Relaxed crystal structures

TiCl (R-3m), relaxed in r2SCAN+rVV10:
{"group": "R-3m", "cell": {"a": 3.201, "c": 25.377}, "sites": [["Ti", "6c", 0, 0, 0.1252], ["Cl", "6c", 0, 0, 0.3948]]}

ScCl (R-3m), relaxed in r2SCAN+rVV10:
{"group": "R-3m", "cell": {"a": 3.459, "c": 26.532}, "sites": [["Sc", "6c", 0, 0, 0.214], ["Cl", "6c", 0, 0, 0.3913]]}

HgZn (R-3m), relaxed in r2SCAN+rVV10:
{"group": "R-3m", "cell": {"a": 3.201, "c": 25.792}, "sites": [["Zn", "6c", 0, 0, 0.1313], ["Hg", "6c", 0, 0, 0.382]]}

PtHg (R-3m), relaxed in r2SCAN+rVV10:
{"group": "R-3m", "cell": {"a": 2.979, "c": 27.787}, "sites": [["Pt", "6c", 0, 0, 0.128], ["Hg", "6c", 0, 0, 0.38]]}

ZrF (R-3m), relaxed in r2SCAN+rVV10:
{"group": "R-3m", "cell": {"a": 3.263, "c": 21.273}, "sites": [["Zr", "6c", 0, 0, 0.1107], ["F", "6c", 0, 0, 0.3842]]}

TiBr (R-3m), relaxed in r2SCAN+rVV10:
{"group": "R-3m", "cell": {"a": 3.325, "c": 26.717}, "sites": [["Ti", "6c", 0, 0, 0.2056], ["Br", "6c", 0, 0, 0.3956]]}

RaCu (R-3m), relaxed in r2SCAN+rVV10:
{"group": "R-3m", "cell": {"a": 4.48, "c": 25.404}, "sites": [["Cu", "6c", 0, 0, 0.1668], ["Ra", "6c", 0, 0, 0.4158]]}

CsHg (R-3m), relaxed in r2SCAN+rVV10:
{"group": "R-3m", "cell": {"a": 5.29, "c": 27.139}, "sites": [["Hg", "6c", 0, 0, 0.1667], ["Cs", "6c", 0, 0, 0.4139]]}

CsHg (R-3m), relaxed in r2SCAN:
{"group": "R-3m", "cell": {"a": 5.368, "c": 28.46}, "sites": [["Hg", "6c", 0, 0, 0.1667], ["Cs", "6c", 0, 0, 0.4166]]}
